Relaxed structures: P21/m HfSe3(101) on C2/c LaNbO4(010)

2 cells of HfSe3(101) on 3 of LaNbO4(010), with [010] along [100]; the film is strained by +4.5% and −3.6% in the plane and −0.2% along its normal. The learned potential PET-MAD placed the film on the substrate, for up to three pairs of terminations. DFT then relaxed up to 6 Å on each side of the interface, with the rest of the substrate held and the rest of the film rigid, and the same atoms of each slab alone.

The interface (20 Hf, 24 La, 24 Nb, 96 O and 60 Se atoms), relaxed in r2SCAN+rVV10:
224
Lattice="-4.7843 5.5417 0 -10.7935 -5.5417 0 0 0 57.6" pbc="T T F"
O -10.721 -1.071 6.546
O -5.529 -1.071 6.546
O -12.645 1.091 6.545
O -7.452 1.091 6.545
O -2.26 1.091 6.545
O -5.12 4.471 6.546
La -9.293 -2.765 7.427
La -8.885 2.777 7.427
La -3.693 2.777 7.427
Nb -11.686 0.007 7.655
Nb -6.493 0.007 7.655
Nb -1.3 0.007 7.655
O -10.846 -4.272 8.45
O -12.926 -1.263 8.448
O -7.733 -1.263 8.448
O -2.541 -1.263 8.448
O -10.437 1.27 8.45
O -5.245 1.27 8.45
O -8.33 -4.204 9.259
O -10.25 -1.333 9.26
O -5.057 -1.333 9.26
O -7.922 1.338 9.259
O -2.729 1.338 9.259
O -4.649 4.208 9.26
Nb -14.28 0.003 10.018
Nb -9.087 0.003 10.018
Nb -3.895 0.003 10.018
La -11.886 -2.767 10.346
La -6.694 -2.767 10.346
La -6.285 2.775 10.346
O -10.681 -4.719 11.187
O -13.099 -0.821 11.189
O -7.906 -0.821 11.189
O -2.714 -0.821 11.189
O -10.272 0.822 11.187
O -5.08 0.822 11.187
O -8.114 -3.599 12.227
O -10.468 -1.942 12.227
O -5.276 -1.942 12.227
O -7.706 1.942 12.227
O -2.514 1.942 12.227
O -4.867 3.599 12.227
La -11.683 0 13.094
La -6.491 0 13.094
La -1.298 0 13.094
Nb -9.291 -2.771 13.394
Nb -8.883 2.771 13.394
Nb -3.69 2.771 13.394
O -10.426 -4.08 14.211
O -13.349 -1.461 14.211
O -8.157 -1.461 14.211
O -2.964 -1.461 14.211
O -10.018 1.461 14.211
O -4.825 1.461 14.211
O -10.753 -1.461 14.952
O -5.56 -1.461 14.952
O -12.614 1.461 14.952
O -7.421 1.461 14.952
O -2.229 1.461 14.952
O -5.152 4.08 14.952
Nb -11.887 -2.771 15.769
Nb -6.695 -2.771 15.769
Nb -6.287 2.771 15.769
La -14.28 0 16.07
La -9.087 0 16.07
La -3.894 0 16.07
O -10.711 -3.599 16.936
O -13.064 -1.942 16.936
O -7.872 -1.942 16.936
O -10.302 1.942 16.936
O -5.11 1.942 16.936
O -7.463 3.599 16.936
O -10.507 -0.829 17.961
O -5.314 -0.829 17.961
O -12.86 0.829 17.961
O -7.668 0.829 17.961
O -2.475 0.829 17.961
O -4.906 4.713 17.961
La -9.291 -2.771 18.827
La -8.883 2.771 18.827
La -3.69 2.771 18.827
Nb -11.683 0 19.128
Nb -6.491 0 19.128
Nb -1.298 0 19.128
O -10.957 -4.232 19.945
O -12.818 -1.31 19.945
O -7.625 -1.31 19.945
O -10.549 1.31 19.945
O -5.356 1.31 19.945
O -7.217 4.232 19.945
O -8.361 -4.232 20.686
O -10.222 -1.31 20.686
O -5.029 -1.31 20.686
O -7.952 1.31 20.686
O -2.76 1.31 20.686
O -4.621 4.232 20.686
Nb -14.28 0 21.503
Nb -9.087 0 21.503
Nb -3.894 0 21.503
La -11.887 -2.771 21.803
La -6.695 -2.771 21.803
La -6.287 2.771 21.803
O -10.672 -4.713 22.669
O -13.103 -0.829 22.669
O -7.91 -0.829 22.669
O -2.718 -0.829 22.669
O -10.264 0.829 22.669
O -5.071 0.829 22.669
O -5.3 -1.985 23.719
O -10.43 -1.915 23.741
O -7.762 1.889 23.655
O -2.488 1.97 23.703
O -4.837 3.635 23.668
O -8.089 -3.561 23.803
La -6.489 -0.041 24.546
La -1.283 0.029 24.543
La -11.691 0.021 24.601
Nb -8.893 2.713 24.867
Nb -3.671 2.818 24.858
Nb -9.295 -2.733 24.955
O -2.927 -1.489 25.544
O -4.874 1.478 25.545
O -10.42 -4.101 25.661
O -13.293 -1.413 25.664
O -8.045 -1.499 25.82
O -10.129 1.501 25.788
O -7.574 1.437 26.287
O -10.589 -1.465 26.417
O -5.023 4.066 26.364
O -5.46 -1.504 26.504
O -2.325 1.561 26.467
O -7.921 -4.03 26.652
Nb -6.284 2.718 27.01
Nb -11.878 -2.678 27.242
Nb -6.686 -2.736 27.34
La -3.853 -0.017 27.489
La -14.361 0.006 27.597
La -9.057 0.049 27.57
O -5.331 1.674 28.132
O -7.263 3.743 28.138
O -10.855 -3.68 28.357
O -12.734 -1.517 28.352
O -7.606 -1.675 28.604
O -10.514 1.771 28.603
Se -7.528 1.385 30.026
Se -1.48 -0.707 30.093
Se -3.971 2.155 30.134
Se -4.961 -1.21 30.162
Se -10.356 -1.032 30.499
Hf -7.544 -1.126 30.817
Hf -10.002 1.739 30.812
Se -7.989 -3.825 30.921
Hf -3.361 0.164 31.995
Hf -5.729 2.946 32.032
Se -0.634 0.091 32.141
Se -2.97 2.819 32.145
Se -9.455 -0.303 32.553
Se -6.852 -2.901 32.769
Se -5.84 0.463 33.04
Se -8.213 3.202 33.019
Se -10.166 -4.144 34.429
Se -12.567 -1.374 34.435
Se -2.812 0.668 34.73
Se -5.195 3.45 34.732
Se -5.512 -1.769 35.826
Se -7.904 1.002 35.826
Hf -5.216 0.984 35.842
Hf -7.608 3.754 35.842
Hf -11.887 -3.199 36.353
Se -9.202 -3.213 36.36
Hf -14.28 -0.428 36.353
Se -11.594 -0.443 36.36
Se -1.12 -0.116 37.486
Se -3.512 2.655 37.486
Se -4.509 -0.818 37.752
Se -6.901 1.953 37.752
Se -7.957 -1.939 38.837
Se -10.349 0.832 38.837
Se -11.337 -2.637 39.102
Se -13.73 0.134 39.102
Hf -0.568 0.445 40.235
Se -3.256 0.463 40.219
Se -5.649 3.234 40.219
Hf -2.96 3.216 40.235
Hf -9.632 -0.967 40.746
Hf -12.024 1.804 40.746
Se -6.946 -0.981 40.753
Se -9.338 1.789 40.753
Se -9.657 -3.425 41.879
Se -12.05 -0.655 41.879
Se -2.253 1.414 42.145
Se -4.645 4.185 42.145
Se -5.701 0.293 43.23
Se -8.093 3.064 43.23
Se -6.689 -3.176 43.494
Se -9.082 -0.405 43.494
Hf -9.105 -2.865 44.627
Se -11.794 -2.846 44.611
Se -14.186 -0.075 44.611
Hf -11.498 -0.094 44.627
Hf -4.984 -1.505 45.139
Hf -7.376 1.266 45.139
Se -4.69 1.251 45.146
Se -7.082 4.021 45.146
Se -7.403 -1.205 46.282
Se -9.796 1.566 46.282
Se -10.788 -1.896 46.523
Se -13.18 0.875 46.523
Se -0.899 -0.293 47.696
Se -3.291 2.477 47.696
Se -4.439 -1 47.851
Se -6.831 1.771 47.851
Se -7.147 -3.349 49.105
Se -9.539 -0.578 49.105
Hf -6.821 -0.642 49.09
Hf -9.213 2.129 49.09
Hf -2.817 0.455 49.463
Hf -5.209 3.226 49.463
Se -10.884 -5.136 49.806
Se -13.277 -2.365 49.806
Se -5.062 0.917 50.755
Se -7.454 3.688 50.755
Se -6.083 -2.415 50.997
Se -8.475 0.356 50.997

The strained slab of P21/m HfSe3(101) alone (20 Hf and 60 Se atoms), relaxed in r2SCAN+rVV10:
80
Lattice="-4.7843 5.5417 0 -10.7935 -5.5417 0 0 0 34.56" pbc="T T F"
Se -1.686 -0.799 6.787
Se -4.078 1.972 6.787
Se -5.064 -1.333 7.021
Se -7.456 1.438 7.021
Se -7.646 -3.587 7.942
Se -10.038 -0.816 7.942
Hf -7.316 -0.871 8.316
Hf -9.708 1.9 8.316
Se -0.593 0.145 8.656
Hf -3.317 0.214 8.695
Se -2.986 2.916 8.656
Hf -5.71 2.985 8.695
Se -5.694 0.575 9.931
Se -8.086 3.346 9.931
Se -6.862 -2.908 10.07
Se -9.254 -0.138 10.07
Se -10.132 -4.081 11.244
Se -12.524 -1.31 11.244
Se -2.725 0.781 11.486
Se -5.118 3.552 11.486
Se -5.436 -1.671 12.62
Se -7.828 1.1 12.62
Hf -5.14 1.081 12.636
Hf -7.532 3.852 12.636
Hf -11.811 -3.101 13.147
Hf -14.204 -0.33 13.147
Se -9.126 -3.116 13.154
Se -11.518 -0.345 13.154
Se -1.044 -0.018 14.28
Se -3.436 2.753 14.28
Se -4.433 -0.72 14.546
Se -6.825 2.051 14.546
Se -7.881 -1.842 15.631
Se -10.273 0.929 15.631
Se -11.261 -2.539 15.896
Se -13.653 0.231 15.896
Hf -0.492 0.542 17.029
Se -3.18 0.561 17.013
Se -5.573 3.332 17.013
Hf -2.884 3.313 17.029
Hf -7.163 -3.639 17.54
Hf -9.556 -0.869 17.54
Se -6.87 -0.884 17.547
Se -9.262 1.887 17.547
Se -9.581 -3.328 18.673
Se -11.973 -0.557 18.673
Se -2.177 1.512 18.938
Se -4.569 4.283 18.938
Se -5.625 0.391 20.023
Se -8.017 3.161 20.023
Se -6.613 -3.078 20.288
Se -9.005 -0.307 20.288
Hf -9.029 -2.767 21.421
Se -11.718 -2.749 21.405
Se -14.11 0.022 21.405
Hf -11.422 0.004 21.421
Hf -4.908 -1.407 21.933
Se -4.614 1.348 21.939
Hf -7.3 1.363 21.933
Se -7.006 4.119 21.939
Se -7.327 -1.107 23.076
Se -9.719 1.664 23.076
Se -10.711 -1.798 23.316
Se -13.104 0.973 23.316
Se -0.823 -0.196 24.49
Se -3.215 2.575 24.49
Se -4.362 -0.902 24.645
Se -6.755 1.869 24.645
Se -7.071 -3.251 25.899
Se -9.463 -0.48 25.899
Hf -6.745 -0.544 25.884
Hf -9.137 2.227 25.884
Hf -2.74 0.553 26.257
Hf -5.133 3.324 26.257
Se -10.808 -5.038 26.6
Se -13.201 -2.267 26.6
Se -4.986 1.015 27.549
Se -7.378 3.785 27.549
Se -6.007 -2.317 27.791
Se -8.399 0.453 27.791

The interface (20 Hf, 24 La, 24 Nb, 96 O and 60 Se atoms), relaxed in r2SCAN+rVV10:
224
Lattice="-4.7843 5.5417 0 -10.7935 -5.5417 0 0 0 64" pbc="T T F"
O -10.721 -1.071 7.696
O -5.529 -1.071 7.696
O -12.645 1.091 7.695
O -7.452 1.091 7.695
O -2.26 1.091 7.695
O -5.12 4.471 7.696
La -9.293 -2.765 8.577
La -8.885 2.777 8.577
La -3.693 2.777 8.577
Nb -11.686 0.007 8.805
Nb -6.493 0.007 8.805
Nb -1.3 0.007 8.805
O -10.846 -4.272 9.599
O -12.926 -1.263 9.598
O -7.733 -1.263 9.598
O -2.541 -1.263 9.598
O -10.437 1.27 9.599
O -5.245 1.27 9.599
O -8.33 -4.204 10.409
O -10.25 -1.333 10.409
O -5.057 -1.333 10.409
O -7.922 1.338 10.409
O -2.729 1.338 10.409
O -4.649 4.208 10.409
Nb -14.28 0.003 11.168
Nb -9.087 0.003 11.168
Nb -3.895 0.003 11.168
La -11.886 -2.767 11.495
La -6.694 -2.767 11.495
La -6.285 2.775 11.495
O -10.681 -4.719 12.337
O -13.099 -0.821 12.338
O -7.906 -0.821 12.338
O -2.714 -0.821 12.338
O -10.272 0.822 12.337
O -5.08 0.822 12.337
O -8.114 -3.599 13.377
O -10.468 -1.942 13.377
O -5.276 -1.942 13.377
O -7.706 1.942 13.377
O -2.514 1.942 13.377
O -4.867 3.599 13.377
La -11.683 0 14.243
La -6.491 0 14.243
La -1.298 0 14.243
Nb -9.291 -2.771 14.544
Nb -8.883 2.771 14.544
Nb -3.69 2.771 14.544
O -10.426 -4.08 15.361
O -13.349 -1.461 15.361
O -8.157 -1.461 15.361
O -2.964 -1.461 15.361
O -10.018 1.461 15.361
O -4.825 1.461 15.361
O -10.753 -1.461 16.102
O -5.56 -1.461 16.102
O -12.614 1.461 16.102
O -7.421 1.461 16.102
O -2.229 1.461 16.102
O -5.152 4.08 16.102
Nb -11.887 -2.771 16.919
Nb -6.695 -2.771 16.919
Nb -6.287 2.771 16.919
La -14.28 0 17.219
La -9.087 0 17.219
La -3.894 0 17.219
O -10.711 -3.599 18.085
O -13.064 -1.942 18.085
O -7.872 -1.942 18.085
O -10.302 1.942 18.085
O -5.11 1.942 18.085
O -7.463 3.599 18.085
O -10.507 -0.829 19.11
O -5.314 -0.829 19.11
O -12.86 0.829 19.11
O -7.668 0.829 19.11
O -2.475 0.829 19.11
O -4.906 4.713 19.11
La -9.291 -2.771 19.977
La -8.883 2.771 19.977
La -3.69 2.771 19.977
Nb -11.683 0 20.277
Nb -6.491 0 20.277
Nb -1.298 0 20.277
O -10.957 -4.232 21.094
O -12.818 -1.31 21.094
O -7.625 -1.31 21.094
O -10.549 1.31 21.094
O -5.356 1.31 21.094
O -7.217 4.232 21.094
O -8.361 -4.232 21.835
O -10.222 -1.31 21.835
O -5.029 -1.31 21.835
O -7.952 1.31 21.835
O -2.76 1.31 21.835
O -4.621 4.232 21.835
Nb -14.28 0 22.652
Nb -9.087 0 22.652
Nb -3.894 0 22.652
La -11.887 -2.771 22.953
La -6.695 -2.771 22.953
La -6.287 2.771 22.953
O -10.672 -4.713 23.819
O -13.103 -0.829 23.819
O -7.91 -0.829 23.819
O -2.718 -0.829 23.819
O -10.264 0.829 23.819
O -5.071 0.829 23.819
O -5.269 -1.938 24.845
O -8.12 -3.6 24.885
O -10.463 -1.942 24.884
O -7.714 1.948 24.859
O -2.521 1.941 24.852
O -4.856 3.603 24.85
La -11.674 0.003 25.717
La -6.5 0.008 25.707
La -1.302 -0.004 25.703
Nb -8.888 2.782 26.034
Nb -3.694 2.768 26.03
Nb -9.287 -2.767 26.061
O -10.485 -4.088 26.822
O -13.285 -1.463 26.802
O -8.118 -1.436 26.811
O -2.908 -1.446 26.796
O -4.874 1.45 26.789
O -10.072 1.46 26.796
O -5.418 -1.477 27.545
O -7.956 -4.01 27.644
O -10.632 -1.519 27.648
O -7.551 1.517 27.609
O -2.365 1.483 27.576
O -5.017 4.038 27.584
Nb -11.888 -2.825 28.374
Nb -6.691 -2.695 28.382
Nb -6.288 2.782 28.385
La -14.262 -0.029 28.623
La -3.906 -0.001 28.649
La -9.114 0.047 28.684
O -11.008 -3.948 29.514
O -12.879 -1.787 29.521
O -7.536 -1.518 29.489
O -5.322 1.714 29.5
O -10.461 1.851 29.508
O -7.228 3.868 29.505
Se -8.675 -3.827 31.339
Se -10.949 -0.992 31.297
Se -7.164 -2.727 32.782
Se -9.551 0.074 32.915
Hf -9.91 -2.552 33.351
Hf -12.295 0.217 33.353
Se -12.352 -2.285 34.246
Se -9.946 -5.047 34.296
Se -5.846 -1.4 35.542
Se -8.215 1.392 35.547
Se -9.197 -1.982 35.88
Se -11.593 0.797 35.88
Hf -9.257 -4.478 36.974
Hf -11.645 -1.701 36.966
Se -1.174 1.159 36.952
Se -3.561 3.922 36.952
Se -4.746 -0.445 37.402
Se -7.141 2.324 37.432
Hf -7.471 -0.378 37.476
Hf -9.862 2.392 37.476
Se -7.506 -2.833 38.612
Se -9.898 -0.062 38.612
Se -10.895 -3.535 38.878
Se -13.287 -0.765 38.878
Se -3.55 0.885 39.963
Se -5.942 3.656 39.963
Se -6.93 0.187 40.228
Se -9.322 2.958 40.228
Se -9.643 -2.254 41.345
Se -12.035 0.517 41.345
Hf -6.954 -2.273 41.361
Hf -9.346 0.498 41.361
Hf -2.832 -0.913 41.872
Se -2.539 1.843 41.879
Hf -5.224 1.858 41.872
Se -4.931 4.614 41.879
Se -5.25 -0.601 43.005
Se -7.642 2.17 43.005
Se -8.639 -1.303 43.27
Se -11.031 1.467 43.27
Se -12.087 -2.425 44.356
Se -14.479 0.346 44.356
Se -2.282 -0.352 44.62
Se -4.674 2.419 44.62
Se -7.387 -0.022 45.737
Se -9.779 2.749 45.737
Hf -4.698 -0.041 45.753
Hf -7.09 2.73 45.753
Hf -11.37 -4.223 46.265
Se -8.684 -4.238 46.272
Hf -13.762 -1.452 46.265
Se -11.076 -1.467 46.272
Se -2.994 1.631 47.398
Se -5.386 4.402 47.398
Se -3.991 -1.842 47.663
Se -6.383 0.929 47.663
Se -7.439 -2.964 48.748
Se -9.832 -0.193 48.748
Se -10.82 -3.662 49.013
Se -13.212 -0.891 49.013
Se -2.786 -0.511 50.194
Hf -2.458 2.203 50.151
Se -5.178 2.26 50.194
Hf -4.85 4.974 50.151
Se -6.363 -2.107 50.666
Hf -9.072 -2.025 50.656
Hf -11.464 0.746 50.656
Se -8.755 0.664 50.666
Se -9.13 -4.52 51.745
Se -11.522 -1.749 51.745
Se -1.722 0.432 52.072
Se -4.114 3.203 52.072
Se -8.411 -1.468 53.377
Se -10.803 1.303 53.377
Hf -8.475 -3.941 54.308
Hf -10.867 -1.17 54.308
Se -11.175 -3.854 54.722
Se -13.568 -1.083 54.722
Se -9.86 -2.726 56.339
Se -12.252 0.045 56.339

The strained slab of P21/m HfSe3(101) alone (20 Hf and 60 Se atoms), relaxed in r2SCAN+rVV10:
80
Lattice="-4.7843 5.5417 0 -10.7935 -5.5417 0 0 0 38.4" pbc="T T F"
Se -8.506 -3.775 6.671
Se -10.898 -1.004 6.671
Se -7.181 -2.633 8.266
Se -9.573 0.137 8.266
Hf -9.871 -2.534 8.712
Hf -12.264 0.237 8.712
Se -9.933 -5.011 9.645
Se -12.325 -2.24 9.645
Se -5.825 -1.369 10.939
Se -8.217 1.402 10.939
Se -9.194 -1.95 11.263
Se -11.587 0.821 11.263
Se -1.166 1.184 12.337
Se -3.558 3.955 12.337
Hf -9.249 -4.444 12.354
Hf -11.641 -1.673 12.354
Se -4.745 -0.418 12.811
Se -7.138 2.352 12.811
Hf -7.466 -0.356 12.866
Hf -9.859 2.414 12.866
Se -7.502 -2.808 14
Se -9.894 -0.037 14
Se -10.891 -3.51 14.265
Se -13.283 -0.739 14.265
Se -3.546 0.911 15.351
Se -5.938 3.681 15.351
Se -6.926 0.213 15.615
Se -9.318 2.984 15.615
Se -9.639 -2.228 16.732
Hf -6.95 -2.247 16.748
Se -12.031 0.543 16.732
Hf -9.342 0.524 16.748
Hf -2.828 -0.887 17.259
Hf -5.22 1.884 17.259
Se -2.535 1.869 17.267
Se -4.927 4.639 17.267
Se -5.246 -0.576 18.392
Se -7.638 2.195 18.392
Se -8.635 -1.278 18.658
Se -11.027 1.493 18.658
Se -12.083 -2.399 19.743
Se -14.475 0.372 19.743
Se -2.278 -0.326 20.008
Se -4.67 2.445 20.008
Se -7.383 0.004 21.125
Hf -4.694 -0.015 21.141
Se -9.775 2.775 21.125
Hf -7.086 2.756 21.141
Hf -11.366 -4.197 21.652
Se -8.68 -4.212 21.659
Hf -13.758 -1.426 21.652
Se -11.072 -1.441 21.659
Se -2.99 1.656 22.785
Se -5.382 4.427 22.785
Se -3.987 -1.817 23.051
Se -6.379 0.954 23.051
Se -7.435 -2.938 24.136
Se -9.827 -0.167 24.136
Se -10.816 -3.636 24.401
Se -13.208 -0.865 24.401
Hf -2.454 2.229 25.538
Hf -4.846 5 25.538
Se -2.782 -0.485 25.582
Se -5.174 2.286 25.582
Hf -9.068 -1.999 26.043
Hf -11.46 0.771 26.043
Se -6.359 -2.081 26.054
Se -8.751 0.69 26.054
Se -9.126 -4.494 27.133
Se -11.518 -1.723 27.133
Se -1.718 0.458 27.459
Se -4.11 3.229 27.459
Se -8.406 -1.442 28.764
Se -10.799 1.329 28.764
Hf -8.47 -3.915 29.695
Hf -10.863 -1.144 29.695
Se -11.171 -3.828 30.109
Se -13.563 -1.057 30.109
Se -9.856 -2.7 31.726
Se -12.248 0.071 31.726
